Relaxed structures from a DFT study of interstitial H near the interface of amorphous Al2O3 on amorphous InGaZn4O7

They can include metastable forms and reference structures, such as a clean host or a free molecule. Learned potentials proposed many of the starting structures, and made any amorphous part.

A periodic cell (Al52Ga11HIn11O155Zn44, net moment 1 μB), relaxed in r2SCAN:
274
Lattice="11 0 0 0 11 0 0 0 25.5228" pbc="T T T"
Al 3.619 1.331 0.016
Zn 3.599 4.382 0.051
Zn 0.559 1.312 0.167
O 5.587 3.944 0.167
O 8.591 7.7 0.184
Zn 5.029 8.697 0.266
Al 10.655 4.565 0.357
Zn 2.249 6.91 0.406
Ga 6.641 0.458 0.477
Zn 10.537 7.889 0.451
O 7.052 9.709 0.539
In 7.451 5.758 0.562
O 3.176 8.829 0.793
O 5.911 7.273 1.218
Zn 8.654 2.158 1.444
O 3.047 5.545 1.508
O 3.957 1.872 1.666
O 10.454 1.459 1.802
O 6.826 1.261 2.117
O 7.834 3.758 2.092
O 0.911 7.55 2.133
In 7.707 8.375 2.076
O 10.819 4.467 2.151
In 5.744 3.14 2.264
Zn 4.466 6.621 2.318
Zn 1.371 5.623 2.624
O 8.061 6.354 2.567
Zn 2.424 8.867 2.65
Zn 10.722 10.79 2.738
H 6.533 5.654 2.897
O 9.556 9.225 2.93
Ga 3.047 0.962 3.018
O 1.691 10.633 3.033
O 5.644 5.245 3.118
Zn 0.275 2.724 3.159
In 8.903 4.738 3.636
O 6.971 9.492 3.644
Zn 10.655 7.735 3.655
O 3.825 7.873 3.674
O 4.397 0.004 3.808
Zn 6.305 0.446 3.785
O 2.095 2.377 3.78
O 5.251 2.747 4.334
O 1.987 5.407 4.482
Zn 5.329 8.849 4.521
Ga 8.666 9.975 4.581
O 10.279 0.119 4.736
O 10.178 3.305 4.727
In 3.281 3.664 4.928
O 9.937 6.288 4.88
Zn 5.724 5.793 5.017
O 1.002 8.382 4.965
Zn 2.655 7.231 5.147
Zn 1.074 10.359 5.105
O 7.653 0.428 5.271
O 7.59 4.997 5.362
Zn 4.267 0.48 5.688
In 0.334 4.818 5.748
O 6.414 7.424 5.665
O 8.986 8.633 5.798
Zn 9.441 1.575 5.864
Ga 8.19 6.853 5.909
O 4.564 4.754 6.111
O 2.423 0.206 6.195
In 6.44 3.245 6.163
O 5.109 9.78 6.201
O 1.837 3.526 6.656
In 10.784 8.003 6.711
O 3.324 7.729 6.881
Zn 6.673 10.857 6.894
O 5.358 1.492 6.967
Zn 1.517 1.588 7.097
O 8.163 2.391 7.127
Zn 5.408 8.225 7.333
O 0.603 6.16 7.407
Zn 2.818 9.584 7.44
O 10.684 1.459 7.579
O 0.827 9.461 7.649
O 8.814 6.904 7.732
Zn 4.693 5.153 8.016
O 6.248 4.044 8.178
Zn 2.364 6.797 8.247
O 6.782 9.644 8.414
Zn 9.699 2.865 8.508
Ga 1.994 3.824 8.527
Zn 4.262 1.187 8.554
O 5.636 6.768 8.568
Zn 0.045 10.865 8.687
Zn 7.013 2.369 8.79
Zn 7.319 5.633 8.842
O 2.578 2.104 8.894
Zn 10.266 5.717 8.935
O 3.887 10.302 8.922
O 3.122 5.114 9.145
In 8.369 8.519 9.152
O 8.797 4.469 9.315
O 0.405 3.996 9.399
O 9.523 10.149 9.726
O 5.703 1.411 9.911
O 2.424 7.705 9.891
O 8.583 2.05 10.067
Zn 5.712 10.243 10.08
O 10.465 7.138 10.243
O 1.183 10.986 10.29
O 7.559 7.089 10.427
Zn 5.553 7.287 10.425
In 2.863 9.614 10.689
Ga 8.57 0.391 10.839
In 2.17 1.707 10.998
Ga 8.442 3.686 11.092
Ga 1.1 7.265 11.057
Zn 3.478 5.122 11.227
O 6.617 3.915 11.323
O 4.788 8.853 11.257
Ga 5.428 2.481 11.376
Zn 0.427 4.403 11.359
Zn 10.8 9.997 11.432
O 7.178 10.386 11.36
O 3.728 3.198 11.527
Zn 9.011 6.954 11.727
O 3.522 0.32 11.805
O 9.623 4.944 11.821
O 4.953 6.141 11.955
O 1.207 8.814 12.044
O 1.712 5.769 12.052
O 9.783 0.434 12.208
O 0.74 2.676 12.165
O 9.416 8.651 12.648
Zn 6.491 5.306 12.759
O 8.462 2.656 12.867
Zn 4.745 7.848 12.984
Zn 7.753 9.577 13.012
O 5.655 1.63 13.113
Ga 10.194 2.003 13.137
Al 4.147 0.532 13.409
O 8.018 6.233 13.598
Zn 0.028 8.58 13.689
Zn 9.68 5.282 13.776
O 3.019 7.531 13.872
Zn 4.318 3.269 14.022
Al 2.012 6.07 14.01
Ga 7.123 2.428 14.098
Zn 1.591 2.685 14.137
O 6.356 8.319 14.097
O 2.732 4.428 14.219
O 0.228 6.665 14.221
O 3.212 1.66 14.282
O 6.193 4.076 14.317
O 4.242 9.98 14.324
O 0.22 1.253 14.417
O 10.522 3.724 14.383
O 7.221 10.638 14.591
O 1.252 9.623 14.831
Al 2.872 8.919 14.934
Al 7.588 7.31 14.959
Al 5.803 9.758 15.239
Al 0.38 10.997 15.547
O 7.81 1.892 15.747
O 9.062 7.816 15.834
O 9.725 10.416 15.941
Al 8.143 0.184 15.958
Al 5.901 4.773 16.037
O 4.357 5.696 15.994
O 1.833 6.011 15.981
Al 0.192 6.707 16.047
O 4.593 3.247 16.133
Al 10.758 3.763 16.101
Al 2.974 4.432 16.127
O 1.496 3.253 16.246
O 6.841 6.367 16.224
O 5.332 0.16 16.534
O 10.109 5.41 16.577
O 3.197 8.414 16.584
O 6.381 8.899 16.686
O 7.397 4.147 16.966
Al 9.743 8.963 16.957
O 0.91 0.521 17.062
Al 4.836 1.783 17.081
O 0.342 8.188 17.064
O 9.856 2.846 17.235
Al 3.509 6.494 17.386
Al 1.615 1.992 17.515
Al 7.961 2.525 17.515
Al 8.536 5.378 17.512
O 7.744 0.024 17.707
Al 6.423 7.459 17.784
Al 1.933 8.652 17.823
O 3.285 1.533 17.922
O 3.074 4.724 17.915
Al 6.085 10.25 17.957
O 6.162 2.332 18.188
O 5.024 6.557 18.421
O 7.781 6.601 18.562
O 2.425 7.193 18.62
O 9.485 9.43 18.657
O 2.23 10.032 18.839
O 1.094 2.934 18.914
O 8.781 1.903 19.097
Al 10.196 3.071 19.092
O 9.173 4.573 19.068
O 5.98 8.825 19.06
Al 8.946 0.14 19.225
Al 3.332 0.35 19.242
O 5.093 0.139 19.301
Al 2.505 4.177 19.461
Al 5.732 3.092 19.702
O 6.452 4.683 20.043
Al 10.008 8.498 20.049
O 3.929 3.093 20.085
O 1.141 5.285 20.068
Al 8.193 5.614 20.132
Al 5.195 5.928 20.062
O 0.735 8.405 20.145
O 10.683 0.248 20.256
Al 2.031 6.953 20.33
O 9.352 6.982 20.449
Al 1.19 10.138 20.416
Al 5.033 8.642 20.546
O 7.763 10.795 20.542
O 3.577 5.572 20.63
Al 6.112 0.342 20.832
O 2.452 0.422 20.791
O 10.534 3.026 20.938
O 3.309 8.326 20.975
O 5.893 2.06 21.131
O 5.862 7.162 21.166
Al 0.579 4.352 21.423
O 9.527 9.172 21.636
O 5.288 9.993 21.626
Al 10.749 1.424 21.663
Al 4.236 2.613 21.827
O 8.402 5.521 21.999
O 2.195 3.752 22.053
O 1.838 6.626 22.143
Al 9.05 7.272 22.177
Al 8.41 10.47 22.215
O 0.952 10.059 22.362
O 9.244 1.11 22.518
Al 3.294 5.326 22.503
Al 2.347 0.306 22.587
O 3.959 1.135 22.776
O 4.709 4.058 22.795
Al 2.977 8.053 22.751
O 1.067 1.61 22.943
O 6.841 0.314 22.975
O 10.807 4.792 22.975
Al 5.982 7.22 23.045
O 7.659 7.902 23.008
O 4.221 6.818 23.148
Al 8.968 4.56 23.326
O 10.452 7.475 23.272
O 7.564 3.353 23.37
Al 10.618 9.293 23.366
Al 5.076 10.557 23.352
Al 7.908 1.638 23.542
O 3.257 9.822 23.483
Al 0.833 6.343 23.672
Al 1.649 3.267 23.784
Al 6.048 4.186 23.946
O 8.974 9.93 23.884
O 5.771 8.88 24.026
O 2.3 5.087 24.105
O 6.541 5.848 24.114
O 1.956 7.832 24.248
Al 7.733 8.854 24.553
O 3.047 2.74 24.749
Al 2.112 9.543 25.01
O 5.038 0.371 25.07
O 0.405 3.158 25.123
O 9.061 4.731 25.106
O 0.295 9.514 25.088
O 8.004 1.451 25.267
O 0.354 6.125 25.448
O 2.179 0.305 25.471

A periodic cell (Al52Ga11HIn11O155Zn44, net moment 1 μB), relaxed in r2SCAN:
274
Lattice="11 0 0 0 11 0 0 0 25.5228" pbc="T T T"
Al 3.612 1.312 0.041
Zn 3.573 4.345 0.041
Zn 0.562 1.315 0.216
O 5.542 3.894 0.155
O 8.567 7.699 0.193
Al 10.655 4.555 0.326
Zn 2.252 6.917 0.353
Zn 10.555 7.88 0.403
Zn 5.042 8.735 0.37
Ga 6.631 0.452 0.512
In 7.475 5.673 0.605
O 6.963 9.653 0.597
O 3.169 8.809 0.775
O 5.663 7.034 1.314
Zn 8.625 2.217 1.448
O 2.849 5.479 1.423
O 3.966 1.85 1.686
O 10.443 1.54 1.837
O 7.765 3.878 2.037
O 6.867 1.303 2.114
O 10.726 4.504 2.126
H 6.236 7.012 2.114
O 0.869 7.597 2.101
In 7.983 8.55 2.099
In 5.696 3.152 2.301
Zn 4.145 6.408 2.498
Zn 1.247 5.673 2.603
O 7.91 6.505 2.572
Zn 2.4 8.914 2.632
Zn 10.809 10.938 2.866
O 9.677 9.347 3.009
O 1.727 10.675 3.039
Ga 3.08 0.962 3.076
Zn 0.313 2.797 3.18
O 4.862 4.847 3.34
In 8.866 4.831 3.598
O 3.806 7.923 3.648
O 7.043 9.573 3.632
Zn 10.703 7.785 3.688
O 2.162 2.45 3.779
O 4.449 10.967 3.8
Zn 6.356 0.608 3.87
O 5.519 2.485 4.404
O 1.946 5.501 4.442
Zn 5.334 8.957 4.451
O 10.176 3.372 4.703
In 3.396 3.849 4.734
Ga 8.699 10.04 4.652
O 10.323 0.182 4.823
Zn 5.779 5.756 4.822
O 9.919 6.328 4.837
O 1.004 8.412 4.994
Zn 2.653 7.302 5.144
O 7.587 5.016 5.312
O 7.7 0.447 5.37
Zn 1.042 10.364 5.357
O 6.389 7.408 5.555
Zn 4.375 0.58 5.671
In 0.346 4.856 5.737
O 8.991 8.655 5.82
Zn 9.478 1.647 5.902
Ga 8.17 6.884 5.891
O 4.68 4.688 6.099
O 2.529 0.309 6.181
In 6.484 3.256 6.194
O 5.098 9.786 6.203
O 1.879 3.629 6.639
In 10.778 8.027 6.754
O 3.34 7.752 6.873
Zn 6.681 10.825 6.939
Zn 1.583 1.699 7.022
O 5.452 1.478 7.06
O 8.235 2.48 7.154
Zn 5.434 8.174 7.255
O 0.606 6.197 7.411
Zn 2.946 9.648 7.387
O 0.854 9.616 7.463
O 10.766 1.538 7.582
O 8.804 6.907 7.717
Zn 4.717 5.136 7.982
O 6.274 4.042 8.227
Zn 2.4 6.809 8.233
O 6.79 9.599 8.423
Zn 9.739 2.905 8.528
Ga 2.011 3.871 8.511
O 5.645 6.766 8.543
Zn 4.276 1.224 8.58
Zn 0.095 10.925 8.662
Zn 7.032 2.352 8.789
O 2.607 2.16 8.903
Zn 7.329 5.632 8.852
Zn 10.276 5.735 8.939
O 3.905 10.337 8.94
O 3.155 5.148 9.142
In 8.39 8.518 9.184
O 8.821 4.492 9.345
O 0.435 4.043 9.41
O 9.566 10.167 9.686
O 2.365 7.763 9.846
O 5.732 1.403 9.942
O 8.608 2.058 10.07
Zn 5.721 10.237 10.068
O 10.447 7.175 10.232
O 1.2 0.005 10.278
O 7.557 7.08 10.434
Zn 5.554 7.291 10.399
In 2.872 9.632 10.685
Ga 8.592 0.387 10.814
In 2.187 1.729 10.989
Ga 1.09 7.284 11.047
Ga 8.456 3.694 11.1
Zn 3.49 5.128 11.213
O 4.785 8.849 11.247
O 6.634 3.919 11.339
O 7.224 10.335 11.317
Ga 5.45 2.486 11.387
Zn 0.441 4.413 11.37
Zn 10.82 10.014 11.416
O 3.751 3.21 11.562
Zn 9.006 6.949 11.739
O 3.519 0.331 11.811
O 9.639 4.954 11.836
O 4.96 6.149 11.942
O 1.721 5.792 12.04
O 1.212 8.826 12.045
O 9.785 0.429 12.202
O 0.746 2.677 12.163
O 9.42 8.645 12.65
Zn 6.492 5.314 12.759
O 8.471 2.658 12.875
Zn 4.744 7.848 12.972
Zn 7.761 9.578 13.008
O 5.667 1.619 13.119
Ga 10.199 1.997 13.13
Al 4.149 0.538 13.414
O 8.019 6.228 13.607
Zn 0.031 8.582 13.686
Zn 9.682 5.28 13.789
O 3.022 7.532 13.872
Zn 4.311 3.282 13.992
Al 2.014 6.075 14.008
Ga 7.126 2.43 14.1
Zn 1.589 2.68 14.14
O 6.349 8.311 14.094
O 2.723 4.431 14.218
O 0.233 6.666 14.227
O 3.219 1.668 14.288
O 6.187 4.074 14.313
O 4.239 9.981 14.32
O 0.22 1.246 14.413
O 10.53 3.721 14.386
O 7.221 10.621 14.592
O 1.25 9.62 14.834
Al 2.871 8.921 14.932
Al 7.579 7.306 14.961
Al 5.797 9.747 15.235
Al 0.376 10.993 15.548
O 7.803 1.88 15.749
O 9.043 7.817 15.842
O 9.722 10.414 15.947
Al 8.136 0.173 15.959
Al 5.895 4.763 16.035
O 4.354 5.691 15.993
O 1.839 6.011 15.991
O 4.591 3.243 16.13
Al 10.757 3.76 16.103
Al 2.976 4.422 16.125
Al 0.198 6.7 16.052
O 1.495 3.249 16.248
O 6.839 6.355 16.228
O 5.327 0.149 16.534
O 10.105 5.407 16.578
O 3.194 8.415 16.582
O 6.354 8.883 16.687
O 7.39 4.136 16.964
Al 9.734 8.957 16.96
O 0.906 0.518 17.061
Al 4.83 1.774 17.07
O 0.334 8.184 17.062
O 9.851 2.841 17.232
Al 3.495 6.484 17.381
Al 1.613 1.987 17.515
Al 7.955 2.517 17.51
Al 8.527 5.372 17.506
O 7.734 10.998 17.708
Al 6.413 7.446 17.784
Al 1.927 8.646 17.814
O 3.283 1.522 17.918
O 3.071 4.712 17.916
Al 6.073 10.232 17.956
O 6.156 2.311 18.183
O 5.009 6.553 18.423
O 7.769 6.587 18.565
O 2.41 7.185 18.613
O 9.474 9.415 18.663
O 2.211 10.022 18.836
O 1.088 2.921 18.918
O 8.772 1.886 19.087
Al 10.186 3.057 19.086
O 9.163 4.561 19.066
O 5.988 8.81 19.069
Al 8.93 0.124 19.225
Al 3.318 0.336 19.236
O 5.075 0.11 19.309
Al 2.502 4.165 19.463
Al 5.728 3.069 19.697
O 6.441 4.664 20.034
O 3.928 3.074 20.084
O 1.127 5.272 20.058
Al 8.176 5.599 20.126
Al 5.181 5.906 20.056
Al 9.993 8.485 20.057
O 0.72 8.391 20.151
O 10.667 0.231 20.258
Al 2.012 6.941 20.319
Al 1.176 10.126 20.412
O 9.333 6.969 20.457
Al 5.032 8.617 20.549
O 7.75 10.786 20.55
O 3.562 5.551 20.622
Al 6.093 0.316 20.833
O 2.443 0.407 20.786
O 10.512 3.006 20.935
O 3.304 8.312 20.968
O 5.893 2.038 21.128
O 5.847 7.131 21.173
Al 0.566 4.33 21.408
O 9.508 9.163 21.646
O 5.3 9.954 21.648
Al 10.733 1.405 21.663
Al 4.241 2.594 21.823
O 2.181 3.73 22.035
O 8.365 5.503 21.999
O 1.824 6.614 22.129
Al 9.023 7.251 22.179
Al 8.386 10.457 22.223
O 0.943 10.045 22.356
O 9.231 1.089 22.531
Al 3.276 5.305 22.491
Al 2.34 0.294 22.579
Al 2.964 8.04 22.738
O 3.961 1.113 22.767
O 4.702 4.047 22.788
O 1.058 1.594 22.93
O 6.825 0.293 22.999
O 10.786 4.78 22.952
O 7.628 7.877 23.007
O 4.2 6.797 23.147
Al 5.958 7.185 23.06
Al 8.954 4.531 23.305
O 10.428 7.461 23.267
O 7.544 3.332 23.383
Al 10.595 9.282 23.351
Al 5.063 10.539 23.366
O 3.253 9.81 23.479
Al 7.895 1.616 23.56
Al 0.813 6.323 23.645
Al 1.645 3.237 23.769
O 8.935 9.901 23.898
Al 6.026 4.172 23.96
O 2.279 5.061 24.08
O 5.755 8.829 24.089
O 6.519 5.838 24.172
O 1.931 7.831 24.222
Al 7.686 8.823 24.547
O 3.036 2.7 24.738
Al 2.099 9.54 24.995
O 5.032 0.342 25.094
O 0.406 3.143 25.115
O 9.06 4.705 25.083
O 0.28 9.513 25.063
O 8.013 1.412 25.282
O 0.33 6.12 25.416
O 2.166 0.291 25.482

A periodic cell (Al52Ga11HIn11O155Zn44, charge -1), relaxed in r2SCAN:
274
Lattice="11 0 0 0 11 0 0 0 25.5228" pbc="T T T"
Zn 0.531 1.257 0.041
Al 3.646 1.344 0.005
Zn 3.6 4.403 0.025
O 5.603 3.956 0.138
O 8.433 7.558 0.142
Al 10.676 4.573 0.355
Zn 5.124 8.559 0.389
Ga 6.652 0.438 0.524
Zn 2.168 6.991 0.49
Zn 10.426 8.009 0.464
In 7.377 5.632 0.555
O 6.991 9.657 0.595
O 3.273 8.873 0.774
O 3.027 5.558 1.413
Zn 8.643 2.205 1.483
O 6.029 7.108 1.456
O 10.448 1.405 1.66
O 4.002 1.86 1.662
O 7.759 3.945 2.024
O 6.897 1.277 2.143
O 10.904 4.376 2.137
In 7.818 8.37 2.084
O 9.86 9.02 2.136
O 1.213 7.503 2.244
In 5.731 3.132 2.311
Zn 4.451 6.452 2.413
Zn 10.563 10.75 2.621
Zn 1.416 5.569 2.651
Zn 2.602 8.928 2.65
O 8.693 6.457 2.827
Ga 3.11 0.934 3.016
O 1.715 10.655 3.001
Zn 0.326 2.575 3.09
O 4.866 4.801 3.335
Zn 10.826 8.019 3.514
In 9.039 4.481 3.683
H 8.858 6.927 3.689
O 3.952 7.89 3.668
O 2.177 2.392 3.763
O 7.238 9.405 3.776
O 4.478 10.957 3.772
Zn 6.423 0.591 3.927
O 9.739 2.585 4.216
O 5.591 2.465 4.386
O 2.078 5.495 4.492
Zn 5.444 8.877 4.488
O 10.198 10.645 4.576
In 3.377 3.809 4.742
Zn 5.735 5.697 4.814
O 9.28 7.72 4.978
O 1.032 8.375 5.005
Zn 1.11 10.364 4.977
Zn 2.716 7.293 5.127
Ga 8.618 9.733 5.127
O 7.624 4.966 5.25
O 7.653 0.347 5.452
O 6.319 7.32 5.645
Zn 4.273 0.45 5.665
In 0.322 4.918 5.699
Zn 9.319 1.494 5.819
Ga 8.023 6.683 5.977
O 2.392 0.213 6.13
O 4.674 4.629 6.108
In 6.416 3.205 6.228
O 5.155 9.77 6.173
O 1.822 3.58 6.587
In 10.73 8.132 6.713
O 3.317 7.762 6.889
O 5.283 1.483 7.001
Zn 1.497 1.645 7
O 9.06 9.435 6.958
Zn 6.598 10.901 7.048
O 8.139 2.407 7.181
Zn 5.295 8.226 7.336
O 0.566 6.282 7.403
Zn 2.789 9.634 7.44
O 10.653 1.438 7.461
O 8.689 6.782 7.686
O 0.906 9.374 7.831
Zn 4.681 5.173 7.985
O 6.246 4.081 8.231
Zn 2.282 6.897 8.259
Ga 1.967 3.862 8.449
Zn 9.698 2.86 8.477
Zn 4.213 1.224 8.584
O 5.591 6.79 8.568
O 6.583 9.707 8.55
Zn 10.957 10.844 8.62
O 2.525 2.14 8.847
Zn 7.019 2.424 8.86
Zn 7.307 5.683 8.882
Zn 10.245 5.729 8.875
In 8.331 8.665 8.871
O 3.82 10.354 8.923
O 3.084 5.149 9.083
O 8.789 4.483 9.33
O 0.383 3.996 9.353
O 9.473 10.183 9.789
O 5.666 1.468 9.929
O 2.525 7.67 9.966
O 8.606 2.074 10.095
O 10.532 7.104 10.218
Zn 5.684 10.337 10.205
O 1.133 0.035 10.261
O 7.596 7.253 10.304
Zn 5.582 7.399 10.4
In 2.82 9.655 10.662
Ga 8.558 0.425 10.9
In 2.125 1.75 10.951
Ga 8.441 3.72 11.094
Zn 3.481 5.191 11.149
Ga 1.131 7.272 11.065
O 6.614 3.941 11.344
Zn 0.398 4.442 11.314
O 4.763 8.917 11.285
Ga 5.389 2.539 11.386
Zn 10.778 10.019 11.389
O 3.687 3.254 11.491
O 7.106 10.577 11.513
Zn 9.025 7.034 11.598
O 3.479 0.37 11.794
O 9.604 4.998 11.814
O 4.966 6.191 11.91
O 1.184 8.842 12.027
O 1.71 5.77 12.065
O 0.712 2.718 12.155
O 9.791 0.443 12.259
O 9.388 8.657 12.651
Zn 6.475 5.347 12.76
O 8.454 2.689 12.883
Zn 4.721 7.872 12.969
Zn 7.744 9.596 13.03
O 5.602 1.696 13.136
Ga 10.183 2.032 13.14
Al 4.103 0.566 13.402
O 7.987 6.263 13.604
Zn 0.008 8.613 13.671
Zn 9.663 5.347 13.753
O 3 7.554 13.874
Zn 4.302 3.285 14.037
Al 2 6.087 14.001
Ga 7.106 2.462 14.1
Zn 1.568 2.737 14.116
O 6.319 8.342 14.106
O 2.722 4.45 14.236
O 0.226 6.705 14.234
O 3.17 1.684 14.292
O 6.178 4.11 14.327
O 4.211 10.018 14.325
O 10.519 3.797 14.381
O 0.186 1.329 14.466
O 7.196 10.652 14.617
O 1.227 9.664 14.816
Al 2.844 8.95 14.927
Al 7.558 7.332 14.958
Al 5.771 9.777 15.242
Al 0.361 0.033 15.549
O 7.784 1.914 15.756
O 9.016 7.854 15.846
Al 8.12 0.206 15.969
Al 5.886 4.798 16.041
O 4.338 5.71 16.004
O 1.829 6.033 15.999
O 9.709 10.45 15.953
O 4.577 3.264 16.14
Al 10.74 3.792 16.099
Al 2.957 4.444 16.138
Al 0.191 6.727 16.054
O 6.816 6.391 16.232
O 1.476 3.279 16.261
O 5.303 0.176 16.55
O 10.1 5.443 16.599
O 3.165 8.444 16.579
O 6.325 8.912 16.696
O 7.379 4.171 16.977
Al 9.721 8.989 16.958
O 0.901 0.534 17.07
Al 4.817 1.8 17.084
O 0.322 8.217 17.058
O 9.835 2.879 17.239
Al 3.474 6.508 17.382
Al 1.597 2.012 17.521
Al 7.944 2.551 17.516
Al 8.526 5.397 17.524
O 7.721 0.025 17.718
Al 6.397 7.471 17.785
Al 1.911 8.676 17.824
O 3.269 1.551 17.93
O 3.055 4.734 17.929
Al 6.059 10.258 17.965
O 6.147 2.339 18.191
O 4.991 6.578 18.421
O 7.751 6.608 18.573
O 2.394 7.209 18.617
O 9.468 9.444 18.665
O 2.218 10.047 18.848
O 1.072 2.943 18.928
O 8.765 1.911 19.094
Al 10.178 3.083 19.101
O 9.152 4.586 19.085
O 5.974 8.835 19.073
Al 8.923 0.149 19.235
Al 3.317 0.368 19.249
O 5.074 0.138 19.328
Al 2.484 4.189 19.479
Al 5.718 3.085 19.71
O 6.424 4.682 20.043
Al 5.159 5.92 20.047
O 3.915 3.088 20.089
O 1.105 5.298 20.074
Al 8.163 5.628 20.141
O 0.714 8.418 20.137
Al 9.989 8.516 20.059
O 10.669 0.261 20.261
Al 1.998 6.968 20.329
Al 1.178 10.151 20.42
O 9.32 7.004 20.456
Al 5.016 8.637 20.547
O 3.539 5.566 20.62
O 7.755 10.797 20.564
O 2.44 0.442 20.795
Al 6.099 0.329 20.86
O 10.505 3.026 20.956
O 3.292 8.328 20.973
O 5.882 2.053 21.138
O 5.833 7.145 21.149
Al 0.545 4.365 21.433
Al 10.733 1.421 21.678
O 9.536 9.192 21.654
O 5.297 9.962 21.657
Al 4.221 2.598 21.824
O 2.162 3.748 22.039
O 8.386 5.521 22.005
O 1.811 6.645 22.147
Al 9.038 7.269 22.186
Al 8.384 10.444 22.247
O 0.96 10.055 22.342
Al 3.256 5.325 22.494
Al 2.346 0.299 22.592
O 9.244 1.078 22.558
O 3.956 1.125 22.779
O 4.681 4.055 22.773
Al 2.961 8.047 22.754
O 7.617 7.927 22.944
O 6.833 0.297 22.99
O 1.057 1.597 22.96
O 10.777 4.819 22.977
Al 5.958 7.199 23.019
O 4.201 6.803 23.128
Al 8.958 4.555 23.332
O 10.436 7.486 23.279
O 7.554 3.339 23.358
Al 10.615 9.302 23.356
Al 5.074 10.53 23.386
O 3.267 9.81 23.47
Al 7.898 1.624 23.568
Al 0.82 6.363 23.707
Al 1.655 3.273 23.785
Al 6.029 4.174 23.907
O 8.938 9.879 23.925
O 2.253 5.085 24.087
O 6.52 5.837 24.079
O 5.756 8.818 24.088
O 1.966 7.829 24.271
Al 7.671 8.792 24.548
O 3.072 2.754 24.733
O 0.33 9.564 25.031
Al 2.156 9.551 25.006
O 5.071 0.388 25.07
O 0.412 3.165 25.097
O 9.06 4.689 25.116
O 7.992 1.449 25.29
O 2.215 0.317 25.435
O 0.283 6.196 25.487
